Relaxed surfaces of KPd2Pb2 (I4/mmm)

Miller indices refer to the conventional cell with roughly a = 4.8 Å, c = 12.3 Å. A slab's termination, or an adsorbate's site, needn't be the most stable one. Unless it was free, the lattice is the bulk crystal's, which may come from another functional.

A (001) slab (6 K, 12 Pb and 12 Pd atoms), relaxed in r2SCAN with the first 12 atoms held:
30
Lattice="6.9974 0 0 0 6.9974 0 0 0 32.1355" pbc="T T F"
K 3.499 0 13.305
K 0 3.499 13.305
Pb 0 0 14.932
Pb 3.499 3.499 14.932
Pd 1.749 1.749 16.068
Pd 5.248 1.749 16.068
Pd 1.749 5.248 16.068
Pd 5.248 5.248 16.068
Pb 3.499 0 17.204
Pb 0 3.499 17.204
K 0 0 18.83
K 3.499 3.499 18.83
K 0 0 8.027
Pb 3.499 0 9.197
Pb 0 3.499 9.53
Pd 1.789 1.652 10.536
Pd 5.209 1.652 10.536
Pd 1.789 5.345 10.536
Pd 5.209 5.345 10.536
Pb 3.499 3.499 11.604
Pb 0 0 11.744
Pb 0 3.499 20.391
Pb 3.499 0 20.532
Pd 1.789 1.846 21.599
Pd 5.209 1.846 21.599
Pd 1.789 5.151 21.599
Pd 5.209 5.151 21.599
Pb 0 0 22.606
Pb 3.499 3.499 22.939
K 0 3.499 24.109

A (001) slab (3 K, 6 Pb and 6 Pd atoms), relaxed in r2SCAN with the first 5 atoms held:
15
Lattice="4.9479 0 0 0 4.9479 0 0 0 30.5089" pbc="T T F"
Pb 2.474 2.474 13.305
Pd 2.474 0 14.441
Pd 0 2.474 14.441
Pb 0 0 15.577
K 2.474 2.474 17.204
Pb 0 0 7.766
Pd 2.474 0 8.952
Pd 0 2.474 8.952
Pb 2.474 2.474 10.079
K 0 0 11.672
Pb 0 0 18.853
Pd 2.474 0 20.027
Pd 0 2.474 20.027
Pb 2.474 2.474 21.218
K 0 0 22.472
